Relaxed structures: Fm-3m Al(100) on P-1 Bi4O7(100)

13 cells of Al(100) on 2 of Bi4O7(100), with [012] along [01-1]; the film is strained by +3.4% and −2.7% in the plane and −0.2% along its normal. The learned potential PET-MAD placed the film on the substrate, for up to three pairs of terminations. DFT then relaxed up to 6 Å on each side of the interface, with the rest of the substrate held and the rest of the film rigid, and the same atoms of each slab alone.

The interface (Al78Bi64O112), relaxed in r2SCAN+rVV10:
254
Lattice="-4.6123 7.4442 0 -9.2783 -7.4442 0 0 0 51.84" pbc="T T F"
O -11.777 -2.257 6.759
O -4.832 -2.257 6.759
Bi -9.694 -2.726 7.027
Bi -7.361 4.718 7.027
O -7.498 -3.486 7.557
O -5.165 3.958 7.557
O -9.87 -4.926 7.961
O -8.779 -0.973 8.024
O -1.834 -0.973 8.024
O -7.537 2.518 7.961
Bi -7.488 -5.461 8.414
Bi -6.068 -2.179 8.378
Bi -5.155 1.983 8.414
Bi -3.735 5.266 8.378
O -10.46 -2.645 9.225
O -3.515 -2.645 9.225
O -5.727 -4.288 9.304
O -3.394 3.157 9.304
O -11.167 0.267 9.696
O -4.222 0.267 9.696
Bi -10.625 -4.679 9.855
Bi -8.292 2.765 9.855
Bi -9.484 -0.883 9.962
Bi -2.538 -0.883 9.962
O -8.461 -4.885 10.322
O -6.128 2.559 10.322
O -8.287 0.778 10.565
O -1.342 0.778 10.565
O -7.723 -1.881 10.71
O -5.39 5.563 10.71
Bi -7.11 -3.694 11.691
Bi -13.046 -0.02 11.724
Bi -6.101 -0.02 11.724
Bi -4.777 3.75 11.691
O -11.042 -4.172 11.794
O -8.709 3.272 11.794
O -10.318 -1.071 11.909
O -3.373 -1.071 11.909
O -5.845 -1.851 13.059
Bi -9.599 0.961 13.084
Bi -2.654 0.961 13.084
O -11.984 1.464 13.062
O -5.039 1.464 13.062
O -3.512 5.594 13.059
O -8.313 -3.142 13.402
Bi -10.698 -2.639 13.379
Bi -3.753 -2.639 13.379
O -7.507 0.172 13.405
O -0.562 0.172 13.405
O -5.98 4.302 13.402
O -9.912 -0.601 14.64
O -2.967 -0.601 14.64
O -9.123 2.505 14.61
O -2.178 2.505 14.61
Bi -7.221 -1.673 14.733
Bi -4.888 5.771 14.733
Bi -8.594 -5.356 14.78
Bi -6.261 2.088 14.78
O -11.885 -2.393 15.775
O -4.94 -2.393 15.775
O -12.653 0.268 15.819
O -5.707 0.268 15.819
O -7.122 -4.158 15.874
O -4.789 3.286 15.874
Bi -10.897 -0.671 16.505
Bi -3.952 -0.671 16.505
Bi -9.731 3.051 16.505
Bi -2.785 3.051 16.505
O -10.06 -4.629 17.136
O -7.727 2.815 17.136
O -9.142 -1.611 17.191
O -2.196 -1.611 17.191
O -9.909 1.05 17.235
O -2.964 1.05 17.235
Bi -8.588 -3.431 18.23
Bi -6.255 4.013 18.23
Bi -7.627 0.33 18.278
Bi -0.682 0.33 18.278
O -5.726 -3.848 18.4
O -11.882 -0.741 18.371
O -4.937 -0.741 18.371
O -3.393 3.596 18.4
O -8.869 -5.645 19.609
O -7.341 -1.515 19.605
Bi -11.096 1.297 19.631
Bi -4.151 1.297 19.631
O -6.536 1.799 19.609
O -5.008 5.929 19.605
O -9.81 -2.806 19.948
Bi -12.195 -2.304 19.926
Bi -5.25 -2.304 19.926
O -7.477 4.638 19.948
O -9.004 0.508 19.952
O -2.059 0.508 19.952
O -6.008 -4.603 21.157
O -11.409 -0.266 21.187
O -4.463 -0.266 21.187
O -3.675 2.841 21.157
Bi -10.09 -5.02 21.327
Bi -8.718 -1.337 21.279
Bi -1.773 -1.337 21.279
Bi -7.757 2.424 21.327
O -6.436 -2.057 22.322
O -4.103 5.387 22.322
O -9.537 -6.84 22.366
O -8.619 -3.822 22.421
O -7.204 0.604 22.366
O -6.286 3.622 22.421
Bi -6.615 -4.058 23.052
Bi -12.394 -0.336 23.052
Bi -5.449 -0.336 23.052
Bi -4.282 3.386 23.052
O -10.638 -1.275 23.738
O -3.693 -1.275 23.738
O -9.224 3.151 23.683
O -2.279 3.151 23.683
O -11.406 1.386 23.782
O -4.461 1.386 23.782
Bi -10.085 -3.095 24.777
Bi -9.124 0.666 24.825
Bi -2.179 0.666 24.825
Bi -7.752 4.349 24.777
O -7.222 -3.513 24.947
O -13.379 -0.406 24.918
O -6.434 -0.406 24.918
O -4.889 3.932 24.947
Bi -7.98 -5.812 26.178
O -10.366 -5.309 26.156
O -8.838 -1.179 26.152
O -1.893 -1.179 26.152
Bi -5.647 1.632 26.178
O -8.033 2.135 26.156
O -11.306 -2.471 26.495
O -4.361 -2.471 26.495
Bi -6.746 -1.968 26.473
O -10.501 0.843 26.499
O -3.556 0.843 26.499
Bi -4.413 5.476 26.473
O -5.795 -0.045 27.643
O -7.186 -4.412 27.71
O -12.897 0.022 27.719
Bi -10.186 -0.975 27.836
Bi -3.36 -0.937 27.799
Bi -9.385 2.716 27.831
Bi -2.384 2.8 27.823
O -5.271 3.073 27.888
O -8.204 -1.679 28.89
O -9.219 0.906 29.047
O -2.12 1.038 29.06
O -6.025 5.784 29.162
O -10.241 -3.656 29.286
Bi -13.576 -0.35 29.644
O -7.912 3.607 29.649
O -3.495 5.107 29.613
Bi -7.92 -3.65 29.68
O -5.856 -2.355 29.699
Bi -6.563 -0.301 29.654
Bi -5.675 3.795 29.775
O -4.375 -0.223 30.68
Bi -11.148 -2.723 31.031
O -11.507 -0.127 31.005
Bi -2.603 0.717 31.123
O -5.847 -4.682 31.17
Bi -4.489 -2.992 31.198
Bi -9.607 0.833 31.159
O -3.127 2.859 31.497
O -8.78 -2.922 31.758
O -7.159 -0.651 31.986
Bi -8.252 -5.948 32.527
Bi -6.093 1.191 32.692
Al -7.882 -1.945 32.873
O -7.917 2.31 32.948
Al -3.477 3.041 33.272
O -5.186 3.354 33.509
O -0.516 -0.008 33.562
O -3.032 1.407 33.726
O -9.747 -4.842 33.874
O -9.848 0.783 34.161
Al -8.915 2.37 34.371
Al -1.475 1.237 34.481
Al -6.171 -3.222 34.617
Al -8.884 -3.598 34.753
Al -4.295 6.523 34.846
Al -11.552 -2.61 34.866
Al -9.38 -0.812 34.916
Al -11.463 1.24 34.942
Al -5.963 4.079 34.891
Al -3.612 -1.889 34.972
Al -5.826 -0.297 35.057
Al -3.709 0.247 36.83
Al -5.785 1.985 36.842
Al -8 3.579 36.825
Al -9.108 -6.546 36.9
Al -7.272 -4.298 36.91
Al -11.549 -0.8 36.912
Al -1.973 2.597 36.913
Al -4.048 4.346 36.908
Al -6.206 6.051 36.871
Al -5.511 -2.113 37.033
Al -7.679 -0.362 36.986
Al -9.472 -2.571 37.072
Al -9.738 1.406 37.092
Al -9.263 -4.596 38.91
Al -11.418 -2.877 38.944
Al -7.471 -2.312 38.946
Al -3.525 -1.733 38.919
Al -5.622 -0.029 38.921
Al -1.773 0.545 38.924
Al -11.746 1.134 38.945
Al -7.722 1.695 38.92
Al -3.894 2.287 38.883
Al -6.031 4.014 38.882
Al -4.246 6.285 38.892
Al -5.304 -4.043 38.954
Al -9.601 -0.581 38.992
Al -9.075 -6.602 40.904
Al -7.288 -4.311 40.904
Al -9.421 -2.593 40.904
Al -5.502 -2.021 40.904
Al -11.554 -0.875 40.904
Al -7.635 -0.303 40.904
Al -3.716 0.27 40.904
Al -9.768 1.415 40.904
Al -5.848 1.988 40.904
Al -1.929 2.56 40.904
Al -7.981 3.706 40.904
Al -4.062 4.278 40.904
Al -6.195 5.996 40.904
Al -9.246 -4.597 42.911
Al -5.327 -4.024 42.911
Al -11.379 -2.879 42.911
Al -7.46 -2.307 42.911
Al -3.541 -1.734 42.911
Al -9.593 -0.589 42.911
Al -5.673 -0.016 42.911
Al -1.754 0.557 42.911
Al -11.726 1.129 42.911
Al -7.806 1.702 42.911
Al -3.887 2.274 42.911
Al -6.02 3.992 42.911
Al -4.234 6.283 42.911
Al -9.074 -6.603 44.937
Al -7.287 -4.312 44.937
Al -9.42 -2.594 44.937
Al -5.501 -2.022 44.937
Al -11.553 -0.876 44.937
Al -7.634 -0.304 44.937
Al -3.715 0.269 44.937
Al -9.767 1.414 44.937
Al -5.847 1.987 44.937
Al -1.928 2.56 44.937
Al -7.98 3.705 44.937
Al -4.061 4.277 44.937
Al -6.194 5.995 44.937

The strained slab of Fm-3m Al(100) alone (Al78), relaxed in r2SCAN+rVV10:
78
Lattice="-4.6123 7.4442 0 -9.2783 -7.4442 0 0 0 24" pbc="T T F"
Al -9.159 -4.597 6.976
Al -5.239 -4.024 6.976
Al -11.291 -2.879 6.976
Al -7.372 -2.306 6.976
Al -3.453 -1.734 6.976
Al -9.505 -0.588 6.976
Al -5.586 -0.016 6.976
Al -1.667 0.557 6.976
Al -11.638 1.129 6.976
Al -7.719 1.702 6.976
Al -3.8 2.275 6.976
Al -5.932 3.993 6.976
Al -4.146 6.283 6.976
Al -8.986 -6.601 9.016
Al -7.199 -4.311 9.016
Al -9.332 -2.593 9.016
Al -5.413 -2.02 9.016
Al -11.465 -0.875 9.016
Al -7.546 -0.302 9.016
Al -3.627 0.27 9.016
Al -9.679 1.415 9.016
Al -5.759 1.988 9.016
Al -1.84 2.561 9.016
Al -7.892 3.706 9.016
Al -3.973 4.279 9.016
Al -6.106 5.996 9.016
Al -9.159 -4.597 11.013
Al -5.24 -4.025 11.013
Al -11.292 -2.88 11.013
Al -7.373 -2.307 11.013
Al -3.454 -1.734 11.013
Al -9.506 -0.589 11.013
Al -5.587 -0.016 11.013
Al -1.667 0.556 11.013
Al -11.639 1.129 11.013
Al -7.72 1.701 11.013
Al -3.8 2.274 11.013
Al -5.933 3.992 11.013
Al -4.147 6.283 11.013
Al -8.987 -6.602 13.006
Al -7.2 -4.311 13.006
Al -9.333 -2.594 13.006
Al -5.414 -2.021 13.006
Al -11.466 -0.876 13.006
Al -7.547 -0.303 13.006
Al -3.628 0.27 13.006
Al -9.68 1.415 13.006
Al -5.761 1.988 13.006
Al -1.841 2.56 13.006
Al -7.894 3.705 13.006
Al -3.974 4.278 13.006
Al -6.107 5.996 13.006
Al -9.158 -4.597 15.013
Al -5.239 -4.025 15.013
Al -11.291 -2.879 15.013
Al -7.372 -2.307 15.013
Al -3.453 -1.734 15.013
Al -9.505 -0.589 15.013
Al -5.586 -0.016 15.013
Al -1.666 0.556 15.013
Al -11.638 1.129 15.013
Al -7.719 1.702 15.013
Al -3.799 2.274 15.013
Al -5.932 3.992 15.013
Al -4.146 6.283 15.013
Al -8.986 -6.603 17.039
Al -7.199 -4.312 17.039
Al -9.332 -2.594 17.039
Al -5.413 -2.022 17.039
Al -11.465 -0.876 17.039
Al -7.546 -0.304 17.039
Al -3.627 0.269 17.039
Al -9.679 1.414 17.039
Al -5.76 1.987 17.039
Al -1.84 2.559 17.039
Al -7.892 3.705 17.039
Al -3.973 4.277 17.039
Al -6.106 5.995 17.039

The interface (Al78Bi64O112), relaxed in r2SCAN+rVV10:
254
Lattice="-4.6123 7.4442 0 -9.2783 -7.4442 0 0 0 53.76" pbc="T T F"
O -13.13 -0.359 7.373
O -6.185 -0.359 7.373
Bi -8.075 0.411 7.426
Bi -1.13 0.411 7.426
O -6.83 -3.565 8.007
O -4.497 3.879 8.007
O -9.911 -5.474 8.743
O -7.578 1.97 8.743
O -8.229 -1.085 8.873
O -5.896 6.36 8.873
Bi -6.114 -1.888 8.966
Bi -3.781 5.557 8.966
Bi -7.225 -5.383 9.063
Bi -4.892 2.061 9.063
O -10.806 0.067 9.684
O -3.861 0.067 9.684
O -10.451 -2.79 9.985
O -3.506 -2.789 9.985
O -5.694 -4.57 10.387
O -3.361 2.875 10.387
Bi -10.562 -4.759 10.625
Bi -9.423 -1.079 10.639
Bi -2.478 -1.079 10.639
Bi -8.229 2.685 10.625
O -8.397 -4.889 10.978
O -6.064 2.555 10.978
O -7.585 -1.966 11.315
O -5.253 5.478 11.315
O -8.296 0.673 11.37
O -1.351 0.673 11.37
Bi -7.043 -3.79 12.394
Bi -13.111 -0.044 12.423
Bi -6.166 -0.044 12.423
Bi -4.71 3.654 12.394
O -10.359 -1.068 12.53
O -3.414 -1.068 12.53
O -10.868 -4.308 12.623
O -8.535 3.137 12.623
O -5.845 -1.851 13.74
O -11.984 1.464 13.744
O -5.039 1.464 13.744
O -3.512 5.594 13.74
Bi -9.599 0.961 13.766
Bi -2.654 0.961 13.766
O -8.313 -3.142 14.083
Bi -10.698 -2.639 14.061
Bi -3.753 -2.639 14.061
O -7.507 0.172 14.087
O -0.562 0.172 14.087
O -5.98 4.302 14.083
O -9.912 -0.601 15.322
O -2.967 -0.601 15.322
O -9.123 2.505 15.292
O -2.178 2.505 15.292
Bi -7.221 -1.673 15.414
Bi -4.888 5.771 15.414
Bi -8.594 -5.356 15.462
Bi -6.261 2.088 15.462
O -11.885 -2.393 16.457
O -4.94 -2.393 16.457
O -12.653 0.268 16.501
O -5.707 0.268 16.501
O -7.122 -4.158 16.556
O -4.789 3.286 16.556
Bi -10.897 -0.671 17.187
Bi -3.952 -0.671 17.187
Bi -9.731 3.051 17.187
Bi -2.785 3.051 17.187
O -10.06 -4.629 17.818
O -7.727 2.815 17.818
O -9.142 -1.611 17.873
O -2.196 -1.611 17.873
O -9.909 1.05 17.917
O -2.964 1.05 17.917
Bi -8.588 -3.431 18.912
Bi -6.255 4.013 18.912
Bi -7.627 0.33 18.96
Bi -0.682 0.33 18.96
O -5.726 -3.848 19.082
O -11.882 -0.741 19.052
O -4.937 -0.741 19.052
O -3.393 3.596 19.082
O -8.869 -5.645 20.291
O -7.341 -1.515 20.287
Bi -11.096 1.297 20.313
Bi -4.151 1.297 20.313
O -6.536 1.799 20.291
O -5.008 5.929 20.287
O -9.81 -2.806 20.63
Bi -12.195 -2.304 20.608
Bi -5.25 -2.304 20.608
O -9.004 0.508 20.634
O -2.059 0.508 20.634
O -7.477 4.638 20.63
O -6.008 -4.603 21.839
O -3.675 2.841 21.839
O -11.409 -0.266 21.869
O -4.463 -0.266 21.869
Bi -10.09 -5.02 22.009
Bi -8.718 -1.337 21.961
Bi -1.773 -1.337 21.961
Bi -7.757 2.424 22.009
O -9.537 -6.84 23.048
O -6.436 -2.057 23.004
O -7.204 0.604 23.048
O -4.103 5.387 23.004
O -8.619 -3.822 23.103
O -6.286 3.622 23.103
Bi -6.615 -4.058 23.734
Bi -12.394 -0.336 23.734
Bi -5.449 -0.336 23.734
Bi -4.282 3.386 23.734
O -10.638 -1.275 24.42
O -3.693 -1.275 24.42
O -9.224 3.151 24.365
O -2.279 3.151 24.365
O -11.406 1.386 24.464
O -4.461 1.386 24.464
Bi -10.085 -3.095 25.459
Bi -9.124 0.666 25.507
Bi -2.179 0.666 25.507
Bi -7.752 4.349 25.459
O -7.222 -3.513 25.629
O -13.379 -0.406 25.599
O -6.434 -0.406 25.599
O -4.889 3.932 25.629
O -10.366 -5.309 26.838
O -8.838 -1.179 26.834
O -1.893 -1.179 26.834
O -8.033 2.135 26.838
Bi -7.98 -5.812 26.86
Bi -5.647 1.632 26.86
O -11.306 -2.471 27.177
O -4.361 -2.471 27.177
Bi -6.746 -1.968 27.155
O -10.501 0.843 27.181
O -3.556 0.843 27.181
Bi -4.413 5.476 27.155
O -4.843 3.294 28.183
O -5.946 0.054 28.434
O -7.319 -4.322 28.468
Bi -3.302 -1.052 28.49
Bi -10.237 -1.048 28.525
O -12.9 0.122 28.501
Bi -9.391 2.685 28.541
Bi -2.488 2.723 28.613
O -8.178 -1.662 29.379
O -5.72 5.745 29.489
O -8.828 0.976 29.905
O -8.092 4.067 29.864
O -10.653 -3.142 30.022
O -1.621 1.048 30.101
Bi -5.707 3.648 30.22
Bi -6.801 -0.281 30.298
O -4.096 1.983 30.337
Bi -7.809 -3.613 30.385
O -6.04 -2.332 30.447
Bi -4.472 7.217 30.38
O -6.025 -4.774 31.368
O -3.994 -0.726 31.352
O -11.231 -0.427 31.382
O -4.11 4.868 31.547
Bi -4.319 -2.844 31.74
Bi -2.983 1.03 31.745
Bi -9.692 0.918 31.891
Bi -10.941 -2.448 31.968
O -8.83 -1.705 32.228
O -6.735 3.896 32.394
O -1.358 -0.638 33.236
Bi -5.192 4.793 33.384
Bi -7.476 -1.985 33.937
Al -2.278 -0.556 34.704
O -12.06 -1.588 34.919
O -10.656 1.007 34.943
O -10.075 -3.622 34.957
O -3.8 0.351 35.019
O -7.274 5.248 35.032
Al -5.375 -0.378 35.563
Al -11.904 -0.003 35.575
Al -11.515 -3.034 35.7
Al -8.72 -4.201 35.854
Al -9.651 1.989 35.939
Al -8.008 4.08 36.026
Al -3.107 1.656 36.155
Al -0.501 0.657 36.343
Al -6.915 1.612 36.264
Al -6.128 -2.864 36.438
Al -8.361 -0.903 36.404
Al -4.928 3.549 36.478
Al -10.414 -1.25 38.169
Al -5.056 5.685 38.185
Al -9.995 -5.116 38.334
Al -8.222 -2.938 38.309
Al -6.424 -0.626 38.3
Al -2.52 -0.043 38.34
Al -12.496 0.481 38.288
Al -8.616 1.065 38.346
Al -4.697 1.593 38.343
Al -2.879 3.967 38.318
Al -6.114 -4.718 38.37
Al -4.274 -2.304 38.371
Al -6.865 3.351 38.407
Al -12.373 -1.505 40.242
Al -8.073 -4.957 40.288
Al -10.201 -3.183 40.298
Al -6.297 -2.655 40.285
Al -8.415 -0.949 40.279
Al -4.497 -0.351 40.321
Al -0.578 0.236 40.29
Al -10.562 0.733 40.302
Al -6.659 1.344 40.305
Al -2.703 1.958 40.284
Al -8.788 3.094 40.314
Al -4.837 3.663 40.285
Al -6.941 5.389 40.303
Al -10.036 -5.223 42.272
Al -6.117 -4.651 42.272
Al -8.249 -2.933 42.272
Al -4.33 -2.36 42.272
Al -10.382 -1.215 42.272
Al -6.463 -0.642 42.272
Al -2.544 -0.07 42.272
Al -12.515 0.503 42.272
Al -8.596 1.075 42.272
Al -4.677 1.648 42.272
Al -6.81 3.366 42.272
Al -2.89 3.939 42.272
Al -5.023 5.657 42.272
Al -8.074 -4.937 44.279
Al -10.207 -3.219 44.279
Al -6.288 -2.646 44.279
Al -12.34 -1.501 44.279
Al -8.421 -0.928 44.279
Al -4.502 -0.356 44.279
Al -0.583 0.217 44.279
Al -10.554 0.79 44.279
Al -6.635 1.362 44.279
Al -2.715 1.935 44.279
Al -8.768 3.08 44.279
Al -4.848 3.653 44.279
Al -6.981 5.371 44.279
Al -10.035 -5.224 46.305
Al -6.115 -4.652 46.305
Al -8.248 -2.934 46.305
Al -4.329 -2.361 46.305
Al -10.381 -1.216 46.305
Al -6.462 -0.643 46.305
Al -2.543 -0.071 46.305
Al -12.514 0.502 46.305
Al -8.595 1.075 46.305
Al -4.676 1.647 46.305
Al -6.808 3.365 46.305
Al -2.889 3.938 46.305
Al -5.022 5.656 46.305

The interface (Al78Bi64O112), relaxed in r2SCAN+rVV10:
254
Lattice="-4.6123 7.4442 0 -9.2783 -7.4442 0 0 0 53.76" pbc="T T F"
Bi -8.3 0.657 7.449
Bi -1.355 0.657 7.449
O -10.294 1.273 7.511
O -3.349 1.273 7.511
O -12.98 -0.14 7.994
O -6.035 -0.14 7.994
O -9.995 -5.363 8.842
O -8.596 -0.978 8.768
O -1.65 -0.978 8.768
O -7.662 2.081 8.842
Bi -11.799 1.612 8.858
Bi -4.854 1.612 8.858
Bi -12.75 -1.768 9.256
Bi -5.805 -1.768 9.256
O -10.604 -2.74 10.073
O -3.659 -2.74 10.073
O -11.401 -0.213 10.11
O -4.456 -0.213 10.11
O -10.391 2.692 10.321
O -3.446 2.692 10.321
Bi -10.681 -4.777 10.71
Bi -9.419 -1.099 10.65
Bi -2.473 -1.099 10.65
Bi -8.348 2.667 10.71
O -7.465 -1.98 11.085
O -5.133 5.465 11.085
O -8.694 -4.973 11.413
O -8.454 0.622 11.414
O -1.509 0.622 11.414
O -6.361 2.471 11.413
Bi -7.098 -3.817 12.374
Bi -4.765 3.627 12.374
Bi -13.102 0.056 12.501
Bi -6.157 0.056 12.501
O -10.237 -1.145 12.569
O -3.292 -1.145 12.569
O -11.227 -4.248 12.663
O -8.895 3.196 12.663
O -5.845 -1.851 13.801
Bi -9.599 0.961 13.826
Bi -2.654 0.961 13.826
O -11.984 1.464 13.804
O -5.039 1.464 13.804
O -3.512 5.594 13.801
O -8.313 -3.142 14.143
Bi -10.698 -2.639 14.121
Bi -3.753 -2.639 14.121
O -7.507 0.172 14.147
O -0.562 0.172 14.147
O -5.98 4.302 14.143
O -9.912 -0.601 15.382
O -2.967 -0.601 15.382
O -9.123 2.505 15.352
O -2.178 2.505 15.352
Bi -8.594 -5.356 15.523
Bi -7.221 -1.673 15.475
Bi -6.261 2.088 15.523
Bi -4.888 5.771 15.475
O -11.885 -2.393 16.517
O -4.94 -2.393 16.517
O -7.122 -4.158 16.616
O -12.653 0.268 16.561
O -5.707 0.268 16.561
O -4.789 3.286 16.616
Bi -10.897 -0.671 17.247
Bi -3.952 -0.671 17.247
Bi -9.731 3.051 17.247
Bi -2.785 3.051 17.247
O -10.06 -4.629 17.878
O -9.142 -1.611 17.933
O -2.196 -1.611 17.933
O -7.727 2.815 17.878
O -9.909 1.05 17.977
O -2.964 1.05 17.977
Bi -8.588 -3.431 18.972
Bi -7.627 0.33 19.02
Bi -0.682 0.33 19.02
Bi -6.255 4.013 18.972
O -5.726 -3.848 19.142
O -11.882 -0.741 19.113
O -4.937 -0.741 19.113
O -3.393 3.596 19.142
O -7.341 -1.515 20.348
O -5.008 5.929 20.348
O -8.869 -5.645 20.351
Bi -11.096 1.297 20.373
Bi -4.151 1.297 20.373
O -6.536 1.799 20.351
O -9.81 -2.806 20.69
Bi -12.195 -2.304 20.668
Bi -5.25 -2.304 20.668
O -9.004 0.508 20.694
O -2.059 0.508 20.694
O -7.477 4.638 20.69
O -6.008 -4.603 21.899
O -11.409 -0.266 21.929
O -4.463 -0.266 21.929
O -3.675 2.841 21.899
Bi -8.718 -1.337 22.021
Bi -1.773 -1.337 22.021
Bi -10.09 -5.02 22.07
Bi -7.757 2.424 22.07
O -9.537 -6.84 23.108
O -6.436 -2.057 23.064
O -7.204 0.604 23.108
O -4.103 5.387 23.064
O -8.619 -3.822 23.163
O -6.286 3.622 23.163
Bi -6.615 -4.058 23.794
Bi -12.394 -0.336 23.794
Bi -5.449 -0.336 23.794
Bi -4.282 3.386 23.794
O -9.224 3.151 24.425
O -2.279 3.151 24.425
O -10.638 -1.275 24.48
O -3.693 -1.275 24.48
O -11.406 1.386 24.524
O -4.461 1.386 24.524
Bi -10.085 -3.095 25.519
Bi -7.752 4.349 25.519
Bi -9.124 0.666 25.567
Bi -2.179 0.666 25.567
O -7.222 -3.513 25.689
O -13.379 -0.406 25.66
O -6.434 -0.406 25.66
O -4.889 3.932 25.689
Bi -7.98 -5.812 26.92
O -10.366 -5.309 26.898
O -8.838 -1.179 26.894
O -1.893 -1.179 26.894
Bi -5.647 1.632 26.92
O -8.033 2.135 26.898
O -11.306 -2.471 27.237
O -4.361 -2.471 27.237
Bi -6.746 -1.968 27.215
O -10.501 0.843 27.241
O -3.556 0.843 27.241
Bi -4.413 5.476 27.215
O -4.676 3.094 28.386
Bi -10.486 -0.935 28.54
O -12.61 -0.07 28.476
O -5.826 0.033 28.462
O -7.285 -4.273 28.603
Bi -3.323 -1.026 28.585
Bi -2.557 2.66 28.688
Bi -9.631 2.778 28.672
O -5.688 5.704 29.578
Bi -7.188 0.829 29.865
O -2.842 0.88 30.002
O -9.938 1.091 30.138
O -8.23 3.841 30.222
O -10.38 -3.145 30.258
Bi -0.154 0.169 30.378
Bi -5.7 3.748 30.412
Bi -8.064 -3.507 30.723
O -7.538 -1.029 30.682
O -3.651 3.376 31.155
O -8.225 -5.57 31.405
O -5.875 1.103 31.475
O -12.702 -1.055 31.63
O -6.033 -4.02 31.784
O -4.412 -1.193 31.772
Bi -11.498 -2.81 31.985
Bi -3.602 0.799 31.974
Bi -10.844 1.309 32.035
Bi -3.996 -3.186 32.242
O -1.457 0.061 32.266
O -6.267 4.536 32.397
Bi -6.857 -0.693 32.689
O -8.476 -2.342 32.88
O -8.398 0.868 33.154
Bi -5.283 6.005 33.496
Al -9.03 -2.151 34.511
O -10.645 -1.553 34.642
O -2.63 -1.424 34.855
Al -8.557 0.909 34.892
O -5.428 -2.188 35.148
O -7.964 -0.806 35.223
Al -3.798 -2.566 35.604
Al -9.033 -6.744 35.89
Al -11.803 -1.198 35.851
Al -4.2 3.926 35.909
Al -1.98 2.398 35.951
Al -6.875 2.725 36.131
Al -8.52 -4.104 36.189
Al -6.595 -1.454 36.215
Al -2.316 -0.274 36.162
Al -4.625 1.164 36.234
Al -10.882 1.703 36.19
Al -6.379 -3.519 38.14
Al -6.718 0.6 38.138
Al -8.874 2.244 38.144
Al -7.083 4.644 38.129
Al -8.484 -1.767 38.246
Al -4.526 -1.067 38.167
Al -10.644 -0.116 38.208
Al -3.162 5.078 38.221
Al -5.245 6.875 38.243
Al -8.154 -5.788 38.319
Al -10.278 -4.011 38.3
Al -4.952 2.899 38.301
Al -2.78 1.214 38.358
Al -4.411 -3.158 40.149
Al -10.093 -6.026 40.247
Al -8.282 -3.722 40.222
Al -10.442 -2.025 40.228
Al -6.531 -1.432 40.211
Al -2.638 -0.846 40.215
Al -12.567 -0.32 40.224
Al -8.666 0.29 40.186
Al -4.798 0.849 40.207
Al -10.783 1.99 40.218
Al -6.916 2.578 40.207
Al -5.128 4.89 40.201
Al -2.982 3.159 40.255
Al -8.153 -5.731 42.189
Al -10.286 -4.013 42.189
Al -6.367 -3.44 42.189
Al -12.419 -2.295 42.189
Al -8.5 -1.722 42.189
Al -4.58 -1.149 42.189
Al -10.633 -0.004 42.189
Al -6.713 0.568 42.189
Al -2.794 1.141 42.189
Al -8.846 2.286 42.189
Al -4.927 2.859 42.189
Al -7.06 4.577 42.189
Al -5.274 6.867 42.189
Al -10.111 -6.016 44.196
Al -8.325 -3.726 44.196
Al -4.406 -3.153 44.196
Al -10.458 -2.008 44.196
Al -6.538 -1.435 44.196
Al -2.619 -0.863 44.196
Al -12.591 -0.29 44.196
Al -8.671 0.283 44.196
Al -4.752 0.855 44.196
Al -10.804 2 44.196
Al -6.885 2.573 44.196
Al -2.966 3.146 44.196
Al -5.098 4.864 44.196
Al -8.152 -5.731 46.222
Al -10.285 -4.013 46.222
Al -6.366 -3.441 46.222
Al -12.418 -2.295 46.222
Al -8.499 -1.723 46.222
Al -4.579 -1.15 46.222
Al -10.632 -0.005 46.222
Al -6.712 0.568 46.222
Al -2.793 1.14 46.222
Al -8.845 2.286 46.222
Al -4.926 2.858 46.222
Al -7.059 4.576 46.222
Al -5.272 6.867 46.222
